Relaxed structures: Pnma BaBr2(101) on Fd-3m Si(111)

2 cells of BaBr2(101) on 10 of Si(111), with [010] along [2-31]; the film is strained by +4.1% and −3.7% in the plane and +0.0% along its normal. The learned potential PET-MAD placed the film on the substrate, for up to three pairs of terminations. DFT then relaxed up to 6 Å on each side of the interface, with the rest of the substrate held and the rest of the film rigid, and the same atoms of each slab alone.

The interface (24 Ba, 48 Br, 10 H and 160 Si atoms), relaxed in r2SCAN+rVV10:
242
Lattice="-1.9202 9.9774 0 -11.5209 -6.6516 0 0 0 60.48" pbc="T T F"
H -11.509 -6.646 7.511
H -9.589 -3.32 7.511
H -5.749 -3.32 7.511
H -11.509 0.006 7.511
H -7.669 0.006 7.511
H -3.829 0.006 7.511
H -9.589 3.332 7.511
H -5.749 3.332 7.511
H -1.909 3.332 7.511
H -3.829 6.657 7.511
Si -11.512 -6.648 9.005
Si -9.592 -3.322 9.005
Si -5.752 -3.322 9.005
Si -11.512 0.004 9.005
Si -7.672 0.004 9.005
Si -3.832 0.004 9.005
Si -9.592 3.33 9.005
Si -5.752 3.33 9.005
Si -1.911 3.33 9.005
Si -3.832 6.656 9.005
Si -11.513 -2.215 9.761
Si -7.673 -2.215 9.761
Si -9.593 1.111 9.761
Si -5.753 1.111 9.761
Si -1.913 1.111 9.761
Si -11.513 4.437 9.761
Si -7.673 4.437 9.761
Si -3.833 4.437 9.761
Si -5.753 7.763 9.761
Si -1.913 7.763 9.761
Si -11.512 -2.214 12.11
Si -7.671 -2.214 12.11
Si -9.591 1.112 12.11
Si -5.751 1.112 12.11
Si -1.911 1.112 12.11
Si -11.512 4.438 12.11
Si -7.671 4.438 12.11
Si -3.831 4.438 12.11
Si -5.751 7.764 12.11
Si -1.911 7.764 12.11
Si -11.511 -4.431 12.89
Si -9.591 -1.106 12.89
Si -5.751 -1.106 12.89
Si -11.511 2.22 12.89
Si -7.671 2.22 12.89
Si -3.831 2.22 12.89
Si -9.591 5.546 12.89
Si -5.751 5.546 12.89
Si -1.911 5.546 12.89
Si -3.831 8.872 12.89
Si -11.521 -4.434 15.236
Si -7.681 -4.434 15.236
Si -9.601 -1.109 15.236
Si -5.76 -1.109 15.236
Si -1.92 -1.109 15.236
Si -11.521 2.217 15.236
Si -7.681 2.217 15.236
Si -3.84 2.217 15.236
Si -5.76 5.543 15.236
Si -1.92 5.543 15.236
Si -9.601 -3.326 16.02
Si -5.76 -3.326 16.02
Si -11.521 0 16.02
Si -7.681 0 16.02
Si -3.84 0 16.02
Si 0 0 16.02
Si -9.601 3.326 16.02
Si -5.76 3.326 16.02
Si -1.92 3.326 16.02
Si -3.84 6.652 16.02
Si -9.601 -3.326 18.372
Si -5.76 -3.326 18.372
Si -11.521 0 18.372
Si -7.681 0 18.372
Si -3.84 0 18.372
Si 0 0 18.372
Si -9.601 3.326 18.372
Si -5.76 3.326 18.372
Si -1.92 3.326 18.372
Si -3.84 6.652 18.372
Si -9.601 -5.543 19.156
Si -11.521 -2.217 19.156
Si -7.681 -2.217 19.156
Si -3.84 -2.217 19.156
Si -9.601 1.109 19.156
Si -5.76 1.109 19.156
Si -1.92 1.109 19.156
Si -7.681 4.434 19.156
Si -3.84 4.434 19.156
Si -1.92 7.76 19.156
Si -9.601 -5.543 21.508
Si -11.521 -2.217 21.508
Si -7.681 -2.217 21.508
Si -3.84 -2.217 21.508
Si -9.601 1.109 21.508
Si -5.76 1.109 21.508
Si -1.92 1.109 21.508
Si -7.681 4.434 21.508
Si -3.84 4.434 21.508
Si -1.92 7.76 21.508
Si -11.521 -4.434 22.292
Si -7.681 -4.434 22.292
Si -9.601 -1.109 22.292
Si -5.76 -1.109 22.292
Si -1.92 -1.109 22.292
Si -11.521 2.217 22.292
Si -7.681 2.217 22.292
Si -3.84 2.217 22.292
Si -5.76 5.543 22.292
Si -1.92 5.543 22.292
Si -11.521 -4.434 24.643
Si -7.681 -4.434 24.643
Si -9.601 -1.109 24.643
Si -5.76 -1.109 24.643
Si -1.92 -1.109 24.643
Si -11.521 2.217 24.643
Si -7.681 2.217 24.643
Si -3.84 2.217 24.643
Si -5.76 5.543 24.643
Si -1.92 5.543 24.643
Si -9.601 -3.326 25.427
Si -5.76 -3.326 25.427
Si -11.521 0 25.427
Si -7.681 0 25.427
Si -3.84 0 25.427
Si 0 0 25.427
Si -9.601 3.326 25.427
Si -5.76 3.326 25.427
Si -1.92 3.326 25.427
Si -3.84 6.652 25.427
Si -9.611 -3.358 27.77
Si -11.521 0.003 27.776
Si -7.689 0.017 27.792
Si -3.845 0.01 27.798
Si -13.426 3.326 27.781
Si -9.62 3.323 27.778
Si -5.754 3.319 27.792
Si -1.918 3.334 27.77
Si -7.676 6.63 27.785
Si -3.816 6.652 27.814
Si -11.509 -2.22 28.528
Si -7.687 -2.225 28.504
Si -1.909 1.119 28.525
Si -5.765 7.753 28.548
Si -9.617 1.116 28.575
Si -5.767 1.103 28.617
Si -11.52 4.428 28.624
Si -7.682 4.407 28.562
Si -3.842 4.428 28.597
Si -1.897 7.772 28.602
Si -11.574 -2.323 30.868
Si -7.697 -2.231 30.88
Si -1.804 1.109 30.858
Si -9.625 1.23 30.924
Si -7.702 4.261 30.937
Si -9.713 -5.604 31.002
Si -5.875 1.202 31.029
Si -3.749 4.446 31.002
Si -5.696 7.754 30.954
Si -1.837 7.812 30.968
Si -5.746 -1.088 31.345
Si -9.666 -1.066 31.39
Si -5.78 5.482 31.403
Si -9.627 5.48 31.502
Si -1.885 -1.086 31.626
Si -3.78 2.146 31.571
Si -1.84 5.593 31.688
Si -11.542 -4.432 31.948
Si -11.49 2.231 32.006
Si -7.779 2.176 32.065
Br -9.714 -0.956 33.795
Br -3.522 1.868 33.948
Br -9.324 5.505 33.871
Ba -2.476 9.198 34.51
Ba -1.29 4.228 34.624
Br -3.944 6.268 34.638
Ba -9.411 2.475 35.28
Br -5.224 -1.41 35.469
Br -6.422 3.476 35.667
Br -10.7 -4.723 35.88
Br -11.991 0.429 35.961
Ba -8.173 -2.32 36.21
Ba -4.815 1.227 37.442
Ba -5.693 6.176 37.364
Br -1.78 -0.858 37.525
Br -2.57 3.837 37.583
Br -8.05 0.572 37.725
Br -8.885 5.543 38.103
Br -11.232 2.828 38.431
Br -10.391 -2.136 38.509
Ba -11.726 -5.024 39.033
Ba -12.722 0.055 39.09
Br -5.103 -1.431 39.367
Br -6.063 3.557 39.367
Br -3.107 1.402 40.34
Br -4.067 6.39 40.34
Ba -7.97 -1.763 40.722
Ba -8.93 3.226 40.722
Br -9.403 -4.569 41.204
Br -10.364 0.42 41.204
Br -1.15 4.252 41.782
Br -2.11 9.241 41.782
Br -6.643 0.975 42.118
Br -7.603 5.963 42.118
Ba -3.426 -1.254 42.188
Ba -4.386 3.734 42.188
Ba -11.211 -4.747 43.861
Br -8.965 -1.989 43.929
Ba -12.171 0.242 43.861
Br -9.925 3 43.929
Br -2.93 1.389 44.268
Br -3.89 6.378 44.268
Br -5.241 -1.435 44.839
Br -6.201 3.554 44.839
Ba -7.631 0.741 45.324
Ba -8.591 5.729 45.324
Br -0.969 4.236 45.709
Br -1.929 9.225 45.709
Br -9.534 -4.571 46.682
Br -10.494 0.418 46.682
Ba -2.877 -1.001 46.967
Ba -3.837 3.988 46.967
Br -5.252 1.152 47.483
Br -6.212 6.141 47.483
Br -7.558 -1.674 48.241
Br -8.518 3.315 48.241
Br -1.533 1.731 48.441
Br -2.493 6.72 48.441
Ba -10.833 -2.205 48.721
Ba -11.793 2.784 48.721
Br -3.936 -1.263 50.103
Ba -7.041 0.991 50.133
Br -4.896 3.725 50.103
Ba -8.001 5.98 50.133
Br -9.225 -4.47 50.523
Br -10.184 0.519 50.523
Ba -2.683 1.499 51.433
Ba -3.643 6.488 51.433
Br -1.226 4.344 51.564
Br -2.186 9.332 51.564
Br -5.464 1.034 52.84
Br -6.424 6.022 52.84

The strained slab of Pnma BaBr2(101) alone (24 Ba and 48 Br atoms), relaxed in r2SCAN+rVV10:
72
Lattice="-1.9202 9.9774 0 -11.5209 -6.6516 0 0 0 33.6" pbc="T T F"
Br -10.136 -2.08 7.01
Br -11.082 2.914 7.023
Br -2.834 1.266 8.301
Br -3.794 6.264 8.308
Ba -1.391 4.108 8.396
Ba -2.34 9.1 8.403
Br -5.415 -1.554 9.323
Br -6.362 3.437 9.322
Br -10.696 -4.765 9.734
Ba -8.558 -2.06 9.696
Br -11.644 0.213 9.733
Ba -9.5 2.928 9.704
Ba -4.754 1.161 11.111
Ba -5.718 6.154 11.113
Br -2.564 3.887 11.398
Br -3.525 8.877 11.399
Br -8.039 0.617 11.596
Br -9.002 5.608 11.593
Br -10.354 -2.194 12.346
Br -11.315 2.795 12.341
Ba -11.764 -5.027 12.853
Ba -12.723 -0.04 12.851
Br -5.102 -1.459 13.148
Br -6.062 3.529 13.148
Br -3.106 1.374 14.121
Br -4.066 6.362 14.121
Ba -7.969 -1.791 14.502
Ba -8.929 3.198 14.502
Br -9.402 -4.597 14.985
Br -10.362 0.392 14.985
Br -1.149 4.224 15.563
Br -2.109 9.213 15.563
Br -6.642 0.947 15.899
Br -7.602 5.935 15.899
Ba -3.425 -1.282 15.968
Ba -4.385 3.706 15.968
Ba -11.21 -4.775 17.642
Ba -12.17 0.213 17.642
Br -8.963 -2.017 17.71
Br -9.924 2.972 17.71
Br -2.929 1.361 18.049
Br -3.889 6.35 18.049
Br -5.24 -1.463 18.62
Br -6.2 3.526 18.62
Ba -7.63 0.713 19.105
Ba -8.59 5.701 19.105
Br -0.968 4.208 19.49
Br -1.928 9.197 19.49
Br -9.533 -4.599 20.463
Br -10.493 0.389 20.463
Ba -2.876 -1.029 20.747
Ba -3.836 3.959 20.747
Br -5.251 1.124 21.264
Br -6.211 6.113 21.264
Br -7.557 -1.702 22.021
Br -8.517 3.287 22.021
Br -1.532 1.703 22.221
Br -2.492 6.692 22.221
Ba -10.832 -2.233 22.502
Ba -11.791 2.756 22.502
Br -3.934 -1.292 23.884
Ba -7.04 0.963 23.914
Br -4.894 3.697 23.884
Ba -8 5.952 23.914
Br -9.223 -4.498 24.304
Br -10.183 0.491 24.304
Ba -2.682 1.471 25.214
Ba -3.642 6.46 25.214
Br -1.225 4.316 25.344
Br -2.185 9.304 25.344
Br -5.463 1.006 26.62
Br -6.423 5.994 26.62

The interface (24 Ba, 48 Br, 10 H and 160 Si atoms), relaxed in r2SCAN+rVV10:
242
Lattice="-1.9202 9.9774 0 -11.5209 -6.6516 0 0 0 60.48" pbc="T T F"
H -11.509 -6.646 7.026
H -9.589 -3.32 7.026
H -5.749 -3.32 7.026
H -11.509 0.006 7.026
H -7.669 0.006 7.026
H -3.829 0.006 7.026
H -9.589 3.332 7.026
H -5.749 3.332 7.026
H -1.909 3.332 7.026
H -3.829 6.657 7.026
Si -11.512 -6.648 8.52
Si -9.592 -3.322 8.52
Si -5.752 -3.322 8.52
Si -11.512 0.004 8.52
Si -7.672 0.004 8.52
Si -3.832 0.004 8.52
Si -9.592 3.33 8.52
Si -5.752 3.33 8.52
Si -1.911 3.33 8.52
Si -3.832 6.656 8.52
Si -11.513 -2.215 9.276
Si -7.673 -2.215 9.276
Si -9.593 1.111 9.276
Si -5.753 1.111 9.276
Si -1.913 1.111 9.276
Si -11.513 4.437 9.276
Si -7.673 4.437 9.276
Si -3.833 4.437 9.276
Si -5.753 7.763 9.276
Si -1.913 7.763 9.276
Si -11.512 -2.214 11.625
Si -7.671 -2.214 11.625
Si -9.591 1.112 11.625
Si -5.751 1.112 11.625
Si -1.911 1.112 11.625
Si -11.512 4.438 11.625
Si -7.671 4.438 11.625
Si -3.831 4.438 11.625
Si -5.751 7.764 11.625
Si -1.911 7.764 11.625
Si -11.511 -4.431 12.405
Si -9.591 -1.106 12.405
Si -5.751 -1.106 12.405
Si -11.511 2.22 12.405
Si -7.671 2.22 12.405
Si -3.831 2.22 12.405
Si -9.591 5.546 12.405
Si -5.751 5.546 12.405
Si -1.911 5.546 12.405
Si -3.831 8.872 12.405
Si -11.521 -4.434 14.752
Si -7.681 -4.434 14.752
Si -9.601 -1.109 14.752
Si -5.76 -1.109 14.752
Si -1.92 -1.109 14.752
Si -11.521 2.217 14.752
Si -7.681 2.217 14.752
Si -3.84 2.217 14.752
Si -5.76 5.543 14.752
Si -1.92 5.543 14.752
Si -9.601 -3.326 15.536
Si -5.76 -3.326 15.536
Si -11.521 0 15.536
Si -7.681 0 15.536
Si -3.84 0 15.536
Si 0 0 15.536
Si -9.601 3.326 15.536
Si -5.76 3.326 15.536
Si -1.92 3.326 15.536
Si -3.84 6.652 15.536
Si -9.601 -3.326 17.887
Si -5.76 -3.326 17.887
Si -11.521 0 17.887
Si -7.681 0 17.887
Si -3.84 0 17.887
Si 0 0 17.887
Si -9.601 3.326 17.887
Si -5.76 3.326 17.887
Si -1.92 3.326 17.887
Si -3.84 6.652 17.887
Si -9.601 -5.543 18.671
Si -11.521 -2.217 18.671
Si -7.681 -2.217 18.671
Si -3.84 -2.217 18.671
Si -9.601 1.109 18.671
Si -5.76 1.109 18.671
Si -1.92 1.109 18.671
Si -7.681 4.434 18.671
Si -3.84 4.434 18.671
Si -1.92 7.76 18.671
Si -9.601 -5.543 21.023
Si -11.521 -2.217 21.023
Si -7.681 -2.217 21.023
Si -3.84 -2.217 21.023
Si -9.601 1.109 21.023
Si -5.76 1.109 21.023
Si -1.92 1.109 21.023
Si -7.681 4.434 21.023
Si -3.84 4.434 21.023
Si -1.92 7.76 21.023
Si -11.521 -4.434 21.807
Si -7.681 -4.434 21.807
Si -9.601 -1.109 21.807
Si -5.76 -1.109 21.807
Si -1.92 -1.109 21.807
Si -11.521 2.217 21.807
Si -7.681 2.217 21.807
Si -3.84 2.217 21.807
Si -5.76 5.543 21.807
Si -1.92 5.543 21.807
Si -11.521 -4.434 24.158
Si -7.681 -4.434 24.158
Si -9.601 -1.109 24.158
Si -5.76 -1.109 24.158
Si -1.92 -1.109 24.158
Si -11.521 2.217 24.158
Si -7.681 2.217 24.158
Si -3.84 2.217 24.158
Si -5.76 5.543 24.158
Si -1.92 5.543 24.158
Si -9.601 -3.326 24.942
Si -5.76 -3.326 24.942
Si -11.521 0 24.942
Si -7.681 0 24.942
Si -3.84 0 24.942
Si 0 0 24.942
Si -9.601 3.326 24.942
Si -5.76 3.326 24.942
Si -1.92 3.326 24.942
Si -3.84 6.652 24.942
Si -9.606 -3.31 27.292
Si -11.521 0.014 27.316
Si -7.663 0.003 27.293
Si -3.849 -0.018 27.297
Si -9.592 3.312 27.288
Si -5.753 3.322 27.289
Si -1.92 3.33 27.298
Si -3.834 6.647 27.316
Si -7.653 6.656 27.306
Si -1.95 9.946 27.303
Si -9.624 -5.555 27.986
Si -11.524 -2.213 28.094
Si -7.675 -2.222 28.057
Si -9.587 1.102 28.092
Si -5.748 1.116 28.086
Si -1.933 1.114 28.074
Si -7.677 4.428 28.059
Si -3.837 4.424 28.093
Si -5.735 7.757 28.135
Si -1.912 7.749 28.159
Si -7.588 -2.199 30.408
Si -5.854 1.049 30.436
Si -7.607 4.317 30.404
Si -11.542 4.392 30.362
Si -11.622 -2.13 30.483
Si -1.955 0.981 30.459
Si -9.478 1.145 30.484
Si -3.814 4.485 30.46
Si -5.709 7.788 30.495
Si -2.052 7.677 30.575
Si -11.555 2.116 30.841
Si -11.564 -4.416 30.85
Si -3.893 2.204 31.007
Si -9.566 5.491 30.967
Si -9.572 -1.132 31.094
Si -5.764 5.548 31.178
Si -5.706 -1.132 31.318
Si -1.938 -1.11 31.53
Si -7.627 2.205 31.498
Si -1.971 5.509 31.528
Br -9.841 5.397 33.287
Br -9.511 -1.042 33.459
Br -4.016 2.177 33.514
Ba -6.848 4.39 34.106
Ba -6.335 -0.655 34.399
Br -4.988 7.022 34.499
Br -11.636 -3.983 34.606
Br -12.331 1.28 34.598
Ba -1.51 -0.212 34.945
Ba -2.341 5.079 34.928
Br -7.674 1.814 35.887
Br -6.535 -3.373 36.118
Br -4.279 -0.334 36.817
Br -5.094 4.348 36.837
Ba -9.533 -3.62 37.275
Ba -10.492 1.419 37.318
Br -11.848 -1.43 37.498
Br -12.852 3.567 37.535
Br -3.396 7.367 38.37
Br -8.141 -0.829 38.536
Br -2.468 2.367 38.479
Br -9.086 4.093 38.647
Ba -5.723 1.84 38.716
Ba -6.543 6.809 38.686
Ba -1.102 0.056 40.348
Ba -2.062 5.045 40.348
Br -10.377 -3.837 40.415
Br -11.337 1.151 40.415
Br -4.342 -0.46 40.754
Br -5.302 4.529 40.754
Br -6.653 -3.284 41.325
Br -7.613 1.705 41.325
Ba -9.043 -1.108 41.81
Ba -10.003 3.881 41.81
Br -2.381 2.387 42.196
Br -3.341 7.376 42.196
Br -11.906 -1.431 43.169
Br -12.866 3.558 43.169
Ba -5.248 2.056 43.55
Ba -6.208 7.045 43.55
Br -6.681 -0.75 44.032
Br -7.641 4.239 44.032
Br -8.989 -3.569 44.611
Br -9.949 1.419 44.611
Br -2.961 -0.195 44.946
Br -3.921 4.793 44.946
Ba -0.704 2.564 45.016
Ba -1.664 7.553 45.016
Ba -8.489 -0.928 46.69
Br -6.261 1.819 46.73
Ba -9.449 4.06 46.69
Br -7.222 6.808 46.73
Br -11.778 -1.437 47.045
Br -12.738 3.552 47.045
Br -2.59 2.39 47.643
Br -3.55 7.378 47.643
Ba -3.973 -0.43 48.047
Ba -4.933 4.559 48.047
Br -8.866 -3.556 48.538
Br -9.826 1.433 48.538
Br -6.718 -0.677 49.614
Br -7.678 4.311 49.614
Ba -11.814 -3.9 49.858
Ba -12.774 1.088 49.858
Br -1.838 -0.107 50.462
Br -2.798 4.881 50.462
Br -10.593 -1.139 51.193
Br -11.553 3.85 51.193
Ba -7.493 -3.44 51.591
Ba -8.454 1.548 51.591
Br -7.35 -0.821 53.372
Br -8.31 4.167 53.372

The strained slab of Pnma BaBr2(101) alone (24 Ba and 48 Br atoms), relaxed in r2SCAN+rVV10:
72
Lattice="-1.9202 9.9774 0 -11.5209 -6.6516 0 0 0 34.56" pbc="T T F"
Br -6.18 -3.245 6.651
Br -4.206 2.492 8.193
Ba -6.651 4.612 8.508
Br -4.643 7.078 8.648
Ba -6.402 -0.895 8.72
Br -11.737 -4.236 9.364
Br -12.517 1.093 9.365
Br -9.429 -1.202 9.463
Ba -2.363 4.801 9.738
Br -7.539 1.931 10.124
Ba -1.508 -0.333 10.304
Br -6.546 -3.61 10.485
Br -4.585 -0.509 11.307
Br -5.148 4.532 11.433
Ba -9.516 -3.532 11.743
Ba -10.261 1.208 11.726
Br -11.918 -1.47 12.242
Br -12.509 3.498 12.312
Br -2.492 2.18 12.847
Br -3.514 7.475 12.902
Br -8.003 -0.881 13.17
Ba -5.816 1.879 13.198
Br -8.823 3.939 13.222
Ba -6.718 6.776 13.26
Ba -1.077 0.032 14.926
Ba -2.037 5.021 14.926
Br -10.351 -3.861 14.993
Br -11.312 1.128 14.993
Br -4.317 -0.483 15.332
Br -5.277 4.505 15.332
Br -6.628 -3.307 15.903
Br -7.588 1.681 15.903
Ba -9.017 -1.132 16.388
Ba -9.977 3.857 16.388
Br -2.356 2.364 16.774
Br -3.316 7.353 16.774
Br -11.881 -1.455 17.746
Br -12.841 3.534 17.746
Ba -5.223 2.033 18.128
Ba -6.183 7.021 18.128
Br -6.656 -0.774 18.61
Br -7.616 4.215 18.61
Br -8.964 -3.593 19.189
Br -9.924 1.396 19.189
Br -2.935 -0.219 19.524
Br -3.895 4.77 19.524
Ba -0.679 2.541 19.594
Ba -1.639 7.529 19.594
Ba -8.463 -0.952 21.268
Br -6.236 1.796 21.308
Ba -9.424 4.037 21.268
Br -7.196 6.785 21.308
Br -11.752 -1.46 21.623
Br -12.712 3.529 21.623
Br -2.565 2.366 22.221
Br -3.525 7.355 22.221
Ba -3.947 -0.454 22.625
Ba -4.908 4.535 22.625
Br -8.841 -3.58 23.116
Br -9.801 1.409 23.116
Br -6.693 -0.701 24.192
Br -7.653 4.288 24.192
Ba -11.788 -3.924 24.436
Ba -12.748 1.065 24.436
Br -1.813 -0.131 25.04
Br -2.773 4.858 25.04
Br -10.568 -1.162 25.771
Br -11.528 3.827 25.771
Ba -7.468 -3.464 26.169
Ba -8.428 1.525 26.169
Br -7.324 -0.845 27.95
Br -8.285 4.144 27.95
